Relaxed structures from a DFT study of these cases:
- trimethylaluminium adsorbed on a full inhibitor layer of acetic acid (bound by AcOH + OH* → C2H3O2* + H2O; 5.4 per nm²) on amorphous Al2O3 with 7.2 OH per nm²
- the reaction O-H* + AlMe3 → O-AlMe2* + CH4 (AlMe3 = trimethylaluminium) at a full inhibitor layer of acetic acid (bound by AcOH + OH* → C2H3O2* + H2O; 5.4 per nm²) on amorphous Al2O3 with 7.2 OH per nm²
- the reaction [C2H3O2]* + AlMe3 → Me* + [C2H3O2]AlMe2* (AlMe3 = trimethylaluminium) at a full inhibitor layer of acetic acid (bound by AcOH + OH* → C2H3O2* + H2O; 5.4 per nm²) on amorphous Al2O3 with 7.2 OH per nm²
- trimethylaluminium adsorbed on a full inhibitor layer of acetic acid (bound by AcOH + OH* → C2H3O2* + H2O; 5.4 per nm²), less one molecule per cell, on amorphous Al2O3 with 7.2 OH per nm²
- the reaction O-H* + AlMe3 → O-AlMe2* + CH4 (AlMe3 = trimethylaluminium) at a full inhibitor layer of acetic acid (bound by AcOH + OH* → C2H3O2* + H2O; 5.4 per nm²), less one molecule per cell, on amorphous Al2O3 with 7.2 OH per nm²
- the reaction [C2H3O2]* + AlMe3 → Me* + [C2H3O2]AlMe2* (AlMe3 = trimethylaluminium) at a full inhibitor layer of acetic acid (bound by AcOH + OH* → C2H3O2* + H2O; 5.4 per nm²), less one molecule per cell, on amorphous Al2O3 with 7.2 OH per nm²
- the reaction AlMe3 → AlMe2* + Me* (AlMe3 = trimethylaluminium) at a full inhibitor layer of acetic acid (bound by AcOH + OH* → C2H3O2* + H2O; 5.4 per nm²), less one molecule per cell, on amorphous Al2O3 with 7.2 OH per nm²

They can include metastable forms and reference structures, such as a clean host or a free molecule. Learned potentials proposed many of the starting structures, and made any amorphous part.

A slab (Al37C15H35O67), relaxed in r2SCAN+rVV10 with the first 52 atoms held:
154
Lattice="10.3634 0 0 -0.0736 10.699 0 0 0 30" pbc="T T F"
H 0.559 4.656 6
H 9.607 0.713 6.199
H 5.632 10.403 6.731
O 0.467 5.129 6.829
O 9.748 10.666 6.761
H 9.216 6.821 7.071
O 5.081 10.394 7.52
H 5.85 3.325 7.611
H 1.074 0.032 7.696
O 8.667 6.339 7.703
O 9.895 2.857 7.856
O 7.309 9.059 7.923
O 7.394 1.112 8.008
O 5.21 2.731 8.013
O 2.407 3.369 8.13
Al 9.449 4.684 8.081
Al 1.776 5.05 8.104
O 2.843 6.349 8.106
Al 8.641 10.293 8.097
O 1.708 0.529 8.281
Al 1.059 2.227 8.485
Al 5.694 1.061 8.626
O 7.882 4.029 8.639
O 9.609 8.793 8.656
Al 8.473 2.212 8.85
Al 5.698 9.097 8.78
Al 8.071 7.672 8.858
O 3.776 9.044 9.201
Al 3.864 3.176 9.336
O 0.419 4.942 9.326
O 9.387 0.712 9.424
Al 3.141 7.388 9.432
O 4.031 1.361 9.509
O 6.329 7.542 9.528
Al 2.936 10.63 9.5
O 5.972 10.427 9.972
Al 6.879 4.149 10.114
O 0.801 2.328 10.245
O 5.134 4.168 10.174
Al 10.305 8.272 10.16
O 1.593 7.613 10.329
O 9.011 7.104 10.36
O 7.605 2.534 10.503
O 2.728 4.054 10.619
Al 0.226 0.58 10.739
O 4.096 6.629 10.674
Al 0.954 4.024 10.781
O 1.936 10.629 10.955
O 7.274 5.504 11.122
Al 5.875 6.843 11.183
O 9.971 9.604 11.252
Al 4.009 4.947 11.604
Al 5.807 10.166 11.62
Al 8.912 5.893 11.676
O 9.968 4.441 11.846
Al 8.031 1.813 12.043
Al 2.031 7.285 12.131
O 6.323 8.514 12.076
O 9.712 1.283 12.227
O 6.815 0.656 12.51
O 5.3 5.923 12.601
O 4.388 10.652 12.571
O 2.404 5.633 12.666
Al 2.545 10.444 12.689
O 4.467 3.626 12.816
O 0.407 7.484 12.846
Al 10.069 9.112 12.921
O 2.952 8.587 12.954
O 7.673 3.175 13.138
O 2.33 1.448 13.415
O 8.798 5.847 13.465
O 0.863 10.26 13.509
Al 0.394 1.282 13.735
Al 6.034 3.476 13.738
Al 9.207 4.093 13.678
O 8.663 8.488 13.765
Al 6.942 8.633 13.771
Al 3.531 2.594 13.908
Al 5.543 0.427 13.979
O 0.13 2.979 14.211
Al 5.235 6.15 14.309
O 5.198 2.054 14.476
Al 2.225 5.46 14.478
Al 9.759 7.004 14.532
O 5.609 7.835 14.57
Al 3.731 8.295 14.582
O 6.813 10.171 14.671
O 3.608 6.484 14.816
O 2.714 3.788 14.937
O 6.183 4.811 14.909
O 4.215 10.082 15.058
O 9.482 0.943 15.18
O 0.732 5.961 15.268
O 8.691 4.012 15.471
O 0.057 8.548 15.494
O 2.259 8.45 15.608
H 2.155 3.409 15.681
Al 8.081 10.658 15.787
Al 9.748 2.639 15.936
O 8.476 6.7 15.876
C 1.16 8.997 15.907
H 1.616 0.35 16.11
Al 7.529 5.178 16.08
H 8.234 7.506 16.374
C 4.258 10.469 16.393
O 4.033 0.89 16.683
O 0.999 2.706 16.727
C 1.191 10.227 16.737
O 7.116 1.036 16.785
O 8.125 9.23 16.896
H 3.469 4.824 17.023
H 5.61 8.922 16.972
O 6.11 6.421 17.125
H 0.217 10.467 17.14
Al 0.991 6.067 17.227
C 4.713 9.416 17.344
H 3.467 6.542 17.413
H 3.942 8.645 17.443
O 8.751 2.331 17.502
C 2.896 5.615 17.499
H 1.906 10.125 17.547
C 7.634 1.795 17.681
O 7.012 4.546 17.717
C 1.605 2.521 17.927
C 6.228 5.532 18.001
O 2.767 2.813 18.056
H 9.517 4.161 18.116
C 8.305 9.4 18.2
C 10.039 5.081 18.334
H 4.886 9.869 18.318
C 0.974 7.714 18.382
H 1.922 8.258 18.415
H 0.177 8.456 18.377
H 2.871 5.357 18.565
H 5.829 2.231 18.678
H 9.279 5.79 18.675
H 8.256 7.336 18.73
O 8.801 10.416 18.651
H 0.211 1.085 18.763
C 6.861 1.985 18.934
H 6.75 8.2 18.999
C 0.808 1.941 19.058
C 7.836 8.281 19.071
H 0.281 4.889 19.231
C 5.587 5.565 19.34
H 0.11 2.689 19.431
H 0.899 7.219 19.36
H 6.859 1.031 19.464
H 4.977 4.668 19.459
H 4.96 6.443 19.456
H 7.309 2.754 19.555
H 1.5 1.668 19.85
H 6.373 5.54 20.098
H 8.136 8.467 20.098

A slab (Al37C15H35O67), relaxed in r2SCAN+rVV10 with the first 52 atoms held:
154
Lattice="10.3634 0 0 -0.0736 10.699 0 0 0 30" pbc="T T F"
H 0.559 4.656 6
H 9.607 0.713 6.199
H 5.632 10.403 6.731
O 0.467 5.129 6.829
O 9.748 10.666 6.761
H 9.216 6.821 7.071
O 5.081 10.394 7.52
H 5.85 3.325 7.611
H 1.074 0.032 7.696
O 8.667 6.339 7.703
O 9.895 2.857 7.856
O 7.309 9.059 7.923
O 7.394 1.112 8.008
O 5.21 2.731 8.013
O 2.407 3.369 8.13
Al 9.449 4.684 8.081
Al 1.776 5.05 8.104
O 2.843 6.349 8.106
Al 8.641 10.293 8.097
O 1.708 0.529 8.281
Al 1.059 2.227 8.485
Al 5.694 1.061 8.626
O 7.882 4.029 8.639
O 9.609 8.793 8.656
Al 8.473 2.212 8.85
Al 5.698 9.097 8.78
Al 8.071 7.672 8.858
O 3.776 9.044 9.201
Al 3.864 3.176 9.336
O 0.419 4.942 9.326
O 9.387 0.712 9.424
Al 3.141 7.388 9.432
O 4.031 1.361 9.509
O 6.329 7.542 9.528
Al 2.936 10.63 9.5
O 5.972 10.427 9.972
Al 6.879 4.149 10.114
O 0.801 2.328 10.245
O 5.134 4.168 10.174
Al 10.305 8.272 10.16
O 1.593 7.613 10.329
O 9.011 7.104 10.36
O 7.605 2.534 10.503
O 2.728 4.054 10.619
Al 0.226 0.58 10.739
O 4.096 6.629 10.674
Al 0.954 4.024 10.781
O 1.936 10.629 10.955
O 7.274 5.504 11.122
Al 5.875 6.843 11.183
O 9.971 9.604 11.252
Al 4.009 4.947 11.604
Al 5.901 10.102 11.618
Al 8.891 5.908 11.664
O 10.024 4.515 11.915
Al 8.108 1.877 12.066
Al 1.966 7.381 12.094
O 6.386 8.453 12.115
O 9.776 1.288 12.244
O 6.981 0.572 12.486
O 2.395 5.738 12.456
O 5.285 5.934 12.593
O 0.29 7.495 12.734
O 4.494 10.543 12.652
Al 2.579 10.468 12.77
Al 10.015 9.13 12.925
O 4.439 3.693 13.029
O 7.758 3.238 13.144
O 2.863 8.596 13.088
O 8.504 5.94 13.39
O 0.845 10.212 13.541
O 2.426 1.376 13.62
Al 6.098 3.511 13.724
Al 0.443 1.203 13.774
Al 9.363 4.297 13.775
Al 6.873 8.492 13.848
Al 5.75 0.467 13.862
O 8.657 8.566 13.943
Al 2.006 5.44 14.139
O 0.033 2.853 14.289
Al 5.039 6.046 14.287
O 5.493 2.012 14.444
Al 3.592 2.616 14.38
Al 9.587 6.944 14.431
H 1.349 3.385 14.534
O 2.261 3.804 14.509
O 0.318 5.53 14.557
O 5.449 7.746 14.612
Al 3.622 8.233 14.699
O 3.373 6.384 14.796
O 6.709 10.046 14.753
O 6.118 4.833 14.949
O 9.399 0.836 15.217
O 4.004 10.015 15.32
O 8.625 4.007 15.519
O 0.369 8.027 15.454
Al 8.06 10.493 15.794
Al 9.537 2.537 15.884
O 8.375 6.643 15.885
Al 7.437 5.141 16.092
O 2.437 8.289 16.136
C 1.29 7.775 16.269
C 3.92 2.92 16.373
H 4.19 3.985 16.429
H 8.196 7.472 16.376
C 3.937 10.181 16.603
H 4.736 2.365 16.846
O 0.688 2.601 16.901
H 5.719 9.023 16.933
O 8.324 9.059 16.853
H 3.02 2.814 16.977
O 3.134 0.217 17.107
O 7.192 0.716 17.062
O 5.844 6.387 17.23
H 1.858 6.064 17.347
H 0.101 6.376 17.356
C 1.083 6.833 17.408
O 8.649 2.312 17.51
C 4.881 9.43 17.485
O 7.031 4.647 17.813
C 7.753 1.523 17.874
H 4.32 8.597 17.915
C 6.066 5.485 18.055
C 8.783 9.224 18.085
C 0.802 2.663 18.157
H 9.917 4.404 18.338
H 5.222 10.074 18.295
H 1.222 7.363 18.352
O 9.364 10.235 18.43
H 8.634 7.121 18.557
O 1.414 1.791 18.824
Al 2.711 0.533 18.888
C 0.267 3.833 18.923
C 8.471 8.093 19.025
H 4.537 4.482 19.071
H 1.118 4.464 19.194
C 7.362 1.552 19.307
H 4.686 2.161 19.287
C 5.248 5.286 19.286
H 7.408 8.149 19.276
H 1.003 9.276 19.259
H 6.882 2.507 19.521
H 4.696 6.191 19.532
H 6.693 0.74 19.561
H 2.656 8.754 19.652
C 1.949 9.589 19.7
H 10.172 3.487 19.848
C 4.089 1.486 19.901
H 8.276 1.488 19.897
H 9.063 8.186 19.932
H 5.866 4.964 20.122
H 4.768 0.849 20.472
H 3.559 2.104 20.635
H 1.754 9.768 20.763

A slab (Al37C15H35O67), relaxed in r2SCAN+rVV10 with the first 52 atoms held:
154
Lattice="10.3634 0 0 -0.0736 10.699 0 0 0 30" pbc="T T F"
H 0.559 4.656 6
H 9.607 0.713 6.199
H 5.632 10.403 6.731
O 0.467 5.129 6.829
O 9.748 10.666 6.761
H 9.216 6.821 7.071
O 5.081 10.394 7.52
H 5.85 3.325 7.611
H 1.074 0.032 7.696
O 8.667 6.339 7.703
O 9.895 2.857 7.856
O 7.309 9.059 7.923
O 7.394 1.112 8.008
O 5.21 2.731 8.013
O 2.407 3.369 8.13
Al 9.449 4.684 8.081
Al 1.776 5.05 8.104
O 2.843 6.349 8.106
Al 8.641 10.293 8.097
O 1.708 0.529 8.281
Al 1.059 2.227 8.485
Al 5.694 1.061 8.626
O 7.882 4.029 8.639
O 9.609 8.793 8.656
Al 8.473 2.212 8.85
Al 5.698 9.097 8.78
Al 8.071 7.672 8.858
O 3.776 9.044 9.201
Al 3.864 3.176 9.336
O 0.419 4.942 9.326
O 9.387 0.712 9.424
Al 3.141 7.388 9.432
O 4.031 1.361 9.509
O 6.329 7.542 9.528
Al 2.936 10.63 9.5
O 5.972 10.427 9.972
Al 6.879 4.149 10.114
O 0.801 2.328 10.245
O 5.134 4.168 10.174
Al 10.305 8.272 10.16
O 1.593 7.613 10.329
O 9.011 7.104 10.36
O 7.605 2.534 10.503
O 2.728 4.054 10.619
Al 0.226 0.58 10.739
O 4.096 6.629 10.674
Al 0.954 4.024 10.781
O 1.936 10.629 10.955
O 7.274 5.504 11.122
Al 5.875 6.843 11.183
O 9.971 9.604 11.252
Al 4.009 4.947 11.604
Al 5.901 10.098 11.62
Al 8.889 5.905 11.664
O 10.02 4.508 11.914
Al 8.112 1.88 12.064
Al 1.967 7.382 12.093
O 6.387 8.451 12.121
O 9.78 1.292 12.258
O 2.382 5.731 12.44
O 6.991 0.569 12.478
O 5.288 5.928 12.596
O 0.295 7.5 12.744
O 4.503 10.549 12.666
Al 2.578 10.467 12.771
Al 10.015 9.135 12.926
O 4.428 3.684 13.006
O 7.756 3.244 13.133
O 2.859 8.6 13.086
O 8.497 5.934 13.389
O 2.416 1.381 13.601
O 0.84 10.214 13.557
Al 6.091 3.532 13.7
Al 0.442 1.208 13.793
Al 9.366 4.291 13.772
Al 5.778 0.482 13.857
Al 6.877 8.503 13.863
O 8.66 8.567 13.931
Al 1.996 5.436 14.122
O 0.044 2.857 14.324
Al 5.032 6.069 14.29
O 5.5 2.03 14.423
Al 3.592 2.598 14.35
Al 9.575 6.95 14.422
O 2.283 3.812 14.532
O 0.305 5.525 14.539
H 1.371 3.391 14.572
O 5.439 7.765 14.611
Al 3.605 8.233 14.708
O 3.36 6.388 14.763
O 6.733 10.065 14.759
O 6.089 4.839 14.947
O 9.447 0.86 15.308
O 3.973 9.991 15.341
O 8.596 4.004 15.501
O 0.331 7.988 15.515
O 8.281 6.7 15.844
Al 8.049 10.553 15.843
Al 9.55 2.583 15.943
Al 7.435 5.148 16.048
O 2.414 8.234 16.146
C 1.29 7.664 16.261
C 3.87 2.745 16.364
H 8.19 7.507 16.393
H 4.19 3.789 16.504
C 3.867 10.144 16.622
H 4.64 2.113 16.811
O 7.096 0.885 16.926
H 2.948 2.631 16.931
O 8.301 9.14 16.929
O 0.529 3.229 17.019
H 1.91 5.809 17.021
H 5.655 9.01 16.973
O 2.988 0.092 17.105
H 0.178 6.122 17.265
O 5.371 6.4 17.293
C 1.167 6.572 17.272
C 4.856 9.491 17.528
O 8.611 2.368 17.561
O 6.925 4.88 17.743
C 7.558 1.727 17.769
C 0.978 2.744 18.089
C 5.858 5.573 18.059
H 4.321 8.73 18.1
C 8.471 9.255 18.248
H 5.256 10.234 18.218
O 1.019 1.494 18.278
H 1.426 6.96 18.258
H 8.783 7.142 18.536
H 0.716 8.943 18.682
Al 2.301 0.323 18.802
H 5.746 2.106 18.767
H 2.391 4.132 18.799
O 8.742 10.305 18.79
C 6.794 1.95 19.021
H 7.187 7.735 18.971
C 8.254 7.974 19.002
C 1.448 3.698 19.14
H 0.724 4.507 19.235
H 4.893 4.266 19.421
C 5.285 5.285 19.415
C 1.415 9.357 19.409
H 6.867 1.047 19.628
H 7.19 2.801 19.565
H 2.16 8.588 19.643
H 4.487 5.985 19.65
H 3.88 2.167 19.781
H 8.574 8.094 20.034
C 3.516 1.182 20.082
H 1.604 3.199 20.091
H 6.069 5.33 20.172
H 4.391 0.571 20.322
H 0.842 9.539 20.324
H 2.978 1.318 21.028

A slab (Al36C12H26O67), relaxed in r2SCAN+rVV10 with the first 52 atoms held:
141
Lattice="10.3634 0 0 -0.0736 10.699 0 0 0 27.5" pbc="T T F"
H 0.559 4.656 6
H 9.607 0.713 6.199
H 5.632 10.403 6.731
O 0.467 5.129 6.829
O 9.748 10.666 6.761
H 9.216 6.821 7.071
O 5.081 10.394 7.52
H 5.85 3.325 7.611
H 1.074 0.032 7.696
O 8.667 6.339 7.703
O 9.895 2.857 7.856
O 7.309 9.059 7.923
O 7.394 1.112 8.008
O 5.21 2.731 8.013
O 2.407 3.369 8.13
Al 9.449 4.684 8.081
Al 1.776 5.05 8.104
O 2.843 6.349 8.106
Al 8.641 10.293 8.097
O 1.708 0.529 8.281
Al 1.059 2.227 8.485
Al 5.694 1.061 8.626
O 7.882 4.029 8.639
O 9.609 8.793 8.656
Al 8.473 2.212 8.85
Al 5.698 9.097 8.78
Al 8.071 7.672 8.858
O 3.776 9.044 9.201
Al 3.864 3.176 9.336
O 0.419 4.942 9.326
O 9.387 0.712 9.424
Al 3.141 7.388 9.432
O 4.031 1.361 9.509
O 6.329 7.542 9.528
Al 2.936 10.63 9.5
O 5.972 10.427 9.972
Al 6.879 4.149 10.114
O 0.801 2.328 10.245
O 5.134 4.168 10.174
Al 10.305 8.272 10.16
O 1.593 7.613 10.329
O 9.011 7.104 10.36
O 7.605 2.534 10.503
O 2.728 4.054 10.619
Al 0.226 0.58 10.739
O 4.096 6.629 10.674
Al 0.954 4.024 10.781
O 1.936 10.629 10.955
O 7.274 5.504 11.122
Al 5.875 6.843 11.183
O 9.971 9.604 11.252
Al 4.009 4.947 11.604
Al 5.897 10.146 11.622
Al 8.889 5.903 11.67
O 10.042 4.529 11.908
Al 8.077 1.896 12.085
Al 2.005 7.33 12.114
O 6.406 8.496 12.121
O 9.741 1.281 12.236
O 6.912 0.64 12.518
O 2.44 5.676 12.555
O 5.286 5.94 12.629
O 4.462 10.627 12.56
Al 2.581 10.477 12.681
O 0.349 7.514 12.77
O 4.416 3.649 12.905
Al 10.072 9.157 12.929
O 2.906 8.613 13.018
O 7.711 3.252 13.152
O 2.353 1.482 13.323
O 8.599 5.934 13.416
O 0.894 10.252 13.559
Al 0.447 1.27 13.722
Al 6.062 3.56 13.695
Al 9.494 4.316 13.785
Al 5.654 0.483 13.914
Al 6.946 8.608 13.852
O 8.719 8.588 13.929
Al 3.557 2.523 14.078
O 0.159 2.92 14.239
Al 2.133 5.396 14.28
Al 5.098 6.173 14.339
Al 9.699 6.972 14.427
O 5.341 2.087 14.469
O 0.436 5.539 14.604
O 5.49 7.881 14.587
Al 3.666 8.347 14.646
O 6.793 10.166 14.747
O 3.422 6.508 14.835
O 6.118 4.867 14.942
O 2.72 3.847 14.975
O 4.147 10.263 15.045
O 9.525 0.907 15.246
O 8.717 4.013 15.505
O 0.411 8.041 15.527
H 2.071 3.514 15.653
O 8.391 6.72 15.842
Al 8.102 10.662 15.829
O 3.339 1.417 15.879
Al 9.759 2.612 15.907
Al 7.536 5.163 15.992
O 2.484 8.655 15.991
C 3.82 0.3 16.076
C 1.301 8.355 16.342
H 8.245 7.533 16.364
O 0.957 2.949 16.771
O 7.219 1.07 16.903
O 8.281 9.237 16.919
O 5.463 6.536 17.193
H 4.355 9.482 17.473
C 4.015 10.513 17.457
O 8.85 2.428 17.563
O 6.951 4.952 17.673
C 7.751 1.871 17.757
C 1.491 2.279 17.78
H 3.29 3.43 17.783
C 0.997 8.453 17.799
H 4.88 0.458 17.851
C 5.932 5.718 17.98
H 0.694 9.483 18.018
O 1.165 1.151 18.09
H 0.185 7.779 18.061
H 3.122 10.654 18.068
C 8.343 9.336 18.247
H 1.888 8.232 18.384
C 2.555 3.064 18.504
H 8.3 7.186 18.522
H 5.962 2.426 18.733
O 8.684 10.345 18.825
H 6.823 8.042 18.929
C 6.979 2.141 19.003
H 2.098 3.937 18.976
C 7.913 8.096 18.981
H 3.036 2.448 19.261
C 5.395 5.531 19.37
H 4.942 4.542 19.452
H 6.939 1.218 19.582
H 7.449 2.93 19.581
H 4.648 6.288 19.595
H 8.224 8.159 20.02
H 6.211 5.57 20.093

A slab (Al37C13H33O66), relaxed in r2SCAN+rVV10 with the first 52 atoms held:
149
Lattice="10.3634 0 0 -0.0736 10.699 0 0 0 30" pbc="T T F"
H 0.559 4.656 6
H 9.607 0.713 6.199
H 5.632 10.403 6.731
O 0.467 5.129 6.829
O 9.748 10.666 6.761
H 9.216 6.821 7.071
O 5.081 10.394 7.52
H 5.85 3.325 7.611
H 1.074 0.032 7.696
O 8.667 6.339 7.703
O 9.895 2.857 7.856
O 7.309 9.059 7.923
O 7.394 1.112 8.008
O 5.21 2.731 8.013
O 2.407 3.369 8.13
Al 9.449 4.684 8.081
Al 1.776 5.05 8.104
O 2.843 6.349 8.106
Al 8.641 10.293 8.097
O 1.708 0.529 8.281
Al 1.059 2.227 8.485
Al 5.694 1.061 8.626
O 7.882 4.029 8.639
O 9.609 8.793 8.656
Al 8.473 2.212 8.85
Al 5.698 9.097 8.78
Al 8.071 7.672 8.858
O 3.776 9.044 9.201
Al 3.864 3.176 9.336
O 0.419 4.942 9.326
O 9.387 0.712 9.424
Al 3.141 7.388 9.432
O 4.031 1.361 9.509
O 6.329 7.542 9.528
Al 2.936 10.63 9.5
O 5.972 10.427 9.972
Al 6.879 4.149 10.114
O 0.801 2.328 10.245
O 5.134 4.168 10.174
Al 10.305 8.272 10.16
O 1.593 7.613 10.329
O 9.011 7.104 10.36
O 7.605 2.534 10.503
O 2.728 4.054 10.619
Al 0.226 0.58 10.739
O 4.096 6.629 10.674
Al 0.954 4.024 10.781
O 1.936 10.629 10.955
O 7.274 5.504 11.122
Al 5.875 6.843 11.183
O 9.971 9.604 11.252
Al 4.009 4.947 11.604
Al 5.891 10.165 11.631
Al 8.89 5.91 11.694
O 10.04 4.508 11.931
Al 8.064 1.856 12.097
Al 1.975 7.292 12.102
O 6.37 8.49 12.132
O 9.752 1.269 12.283
O 4.402 10.593 12.488
O 6.838 0.674 12.552
O 2.441 5.658 12.564
O 5.278 5.948 12.624
O 0.298 7.464 12.738
Al 2.564 10.389 12.667
O 4.533 3.629 12.784
Al 10.039 9.122 12.92
O 2.879 8.526 13.024
O 2.337 1.433 13.209
O 7.713 3.194 13.208
O 8.568 5.891 13.448
O 0.892 10.172 13.565
Al 3.509 2.579 13.748
Al 0.481 1.175 13.82
Al 6.062 3.448 13.76
Al 9.498 4.281 13.797
Al 6.909 8.562 13.854
O 8.683 8.562 13.918
Al 5.404 0.378 13.987
O 0.232 2.878 14.334
Al 2.122 5.408 14.3
Al 5.103 6.124 14.318
O 5.103 2.034 14.488
Al 9.674 6.953 14.452
O 0.412 5.501 14.585
H 1.551 3.327 14.659
O 2.529 3.719 14.7
O 5.51 7.795 14.671
Al 3.629 8.314 14.682
O 6.656 10.118 14.702
O 3.446 6.434 14.875
O 4.013 10.132 14.938
O 6.099 4.81 14.99
O 9.392 0.894 15.188
H 3.313 10.605 15.434
O 8.715 3.92 15.508
O 0.409 8 15.528
Al 7.99 0.035 15.726
O 1.875 0.979 15.766
O 8.392 6.668 15.849
Al 9.685 2.516 15.959
Al 7.571 5.098 15.987
O 2.481 8.548 16.093
C 1.251 8.413 16.365
O 6.975 1.223 16.684
H 8.548 7.103 16.713
C 1.811 1.731 16.765
O 0.808 2.491 16.996
O 8.208 9.528 16.965
H 1.159 5.705 17.126
H 3.637 2.578 17.358
H 5.703 10.016 17.484
O 8.704 2.266 17.587
H 0.385 9.836 17.635
C 2.954 1.806 17.728
C 7.529 1.841 17.66
O 6.996 5 17.683
C 0.808 8.831 17.725
H 3.495 0.86 17.755
H 5.432 8.282 17.773
C 7.486 8.787 17.763
H 2.317 4.662 17.928
C 6.048 9.145 18.033
C 1.66 5.523 18.086
H 0.015 8.185 18.094
H 2.308 6.384 18.284
O 7.971 7.785 18.275
O 9.063 5.11 18.433
H 1.649 8.853 18.413
H 2.609 2.099 18.717
H 5.97 2.791 18.71
C 7.838 5.127 18.659
C 6.734 2.035 18.905
H 5.931 9.298 19.108
H 6.219 1.111 19.162
Al 0.3 5.196 19.505
H 0.249 2.602 19.631
H 7.375 2.363 19.719
C 7.287 5.291 20.031
H 6.215 5.118 20.051
H 7.502 6.317 20.334
H 9.816 7.548 20.294
C 0.33 3.409 20.365
H 7.812 4.637 20.726
C -0.005 6.712 20.75
H 1.264 3.252 20.919
H 9.891 3.262 21.099
H 0.95 7.119 21.103
H 9.801 6.425 21.649

A slab (Al37C13H33O66), relaxed in r2SCAN+rVV10 with the first 52 atoms held:
149
Lattice="10.3634 0 0 -0.0736 10.699 0 0 0 30" pbc="T T F"
H 0.559 4.656 6
H 9.607 0.713 6.199
H 5.632 10.403 6.731
O 0.467 5.129 6.829
O 9.748 10.666 6.761
H 9.216 6.821 7.071
O 5.081 10.394 7.52
H 5.85 3.325 7.611
H 1.074 0.032 7.696
O 8.667 6.339 7.703
O 9.895 2.857 7.856
O 7.309 9.059 7.923
O 7.394 1.112 8.008
O 5.21 2.731 8.013
O 2.407 3.369 8.13
Al 9.449 4.684 8.081
Al 1.776 5.05 8.104
O 2.843 6.349 8.106
Al 8.641 10.293 8.097
O 1.708 0.529 8.281
Al 1.059 2.227 8.485
Al 5.694 1.061 8.626
O 7.882 4.029 8.639
O 9.609 8.793 8.656
Al 8.473 2.212 8.85
Al 5.698 9.097 8.78
Al 8.071 7.672 8.858
O 3.776 9.044 9.201
Al 3.864 3.176 9.336
O 0.419 4.942 9.326
O 9.387 0.712 9.424
Al 3.141 7.388 9.432
O 4.031 1.361 9.509
O 6.329 7.542 9.528
Al 2.936 10.63 9.5
O 5.972 10.427 9.972
Al 6.879 4.149 10.114
O 0.801 2.328 10.245
O 5.134 4.168 10.174
Al 10.305 8.272 10.16
O 1.593 7.613 10.329
O 9.011 7.104 10.36
O 7.605 2.534 10.503
O 2.728 4.054 10.619
Al 0.226 0.58 10.739
O 4.096 6.629 10.674
Al 0.954 4.024 10.781
O 1.936 10.629 10.955
O 7.274 5.504 11.122
Al 5.875 6.843 11.183
O 9.971 9.604 11.252
Al 4.009 4.947 11.604
Al 5.883 10.177 11.637
Al 8.895 5.905 11.683
O 10.041 4.505 11.929
Al 8.07 1.852 12.104
Al 1.973 7.303 12.1
O 6.367 8.498 12.13
O 9.754 1.265 12.292
O 2.438 5.664 12.547
O 4.409 10.597 12.523
O 6.843 0.67 12.569
O 5.274 5.946 12.612
O 0.289 7.463 12.722
Al 2.56 10.403 12.676
O 4.526 3.629 12.797
Al 10.041 9.128 12.921
O 2.873 8.532 13.034
O 2.338 1.437 13.226
O 7.72 3.198 13.216
O 8.566 5.889 13.431
O 0.89 10.179 13.565
Al 3.514 2.572 13.77
Al 6.064 3.452 13.762
Al 9.47 4.272 13.796
Al 6.905 8.579 13.849
Al 0.471 1.172 13.866
O 8.684 8.56 13.924
Al 5.437 0.375 14.028
O 0.191 2.879 14.348
Al 2.11 5.395 14.264
Al 5.083 6.13 14.295
Al 9.668 6.944 14.422
O 5.121 2.038 14.509
O 0.411 5.504 14.59
H 1.533 3.322 14.675
O 2.51 3.715 14.701
O 5.495 7.8 14.652
Al 3.63 8.334 14.69
O 6.689 10.111 14.747
O 3.428 6.422 14.872
O 6.08 4.826 14.968
O 4.014 10.136 14.969
O 9.353 0.888 15.218
O 0.483 8.002 15.421
O 8.704 3.991 15.521
H 3.312 10.608 15.462
O 1.812 1.003 15.767
O 8.384 6.699 15.848
Al 7.989 10.591 15.832
Al 9.615 2.527 15.975
Al 7.533 5.15 15.984
O 2.513 8.476 16.146
H 8.242 7.52 16.371
C 1.324 8.076 16.35
C 1.731 1.727 16.789
O 8.22 9.128 16.873
O 7.1 0.883 16.997
O 0.75 2.521 17.001
H 4.331 6.321 17.355
H 5.785 7.33 17.37
H 3.668 1.131 17.511
O 8.615 2.403 17.555
O 6.926 5.027 17.628
C 0.965 7.7 17.744
C 2.8 1.702 17.836
C 7.598 1.731 17.827
H 0.008 7.188 17.774
C 5.181 6.645 17.966
H 3.086 2.723 18.092
C 8.66 9.353 18.114
H 1.738 7.057 18.166
C 5.955 5.428 18.375
H 0.927 8.602 18.359
O 9.298 10.349 18.387
H 2.386 1.258 18.744
H 8.241 7.316 18.71
H 4.775 7.15 18.841
H 5.856 2.044 18.998
C 6.925 1.888 19.14
H 2.583 5.109 19.071
C 8.249 8.323 19.126
O 5.682 4.793 19.4
H 7.229 8.552 19.446
H 7.046 0.955 19.695
H 7.345 2.713 19.702
H 2.646 6.591 20.037
H 8.897 8.368 19.997
C 2.747 5.502 20.083
H 1.905 5.14 20.683
H 4.1 2.376 20.836
Al 4.475 4.946 20.897
H 5.472 7.3 21.402
C 4.502 3.091 21.563
H 5.506 2.746 21.832
C 5.399 6.346 21.941
H 6.42 6.057 22.213
H 3.887 2.982 22.463
H 4.881 6.571 22.879
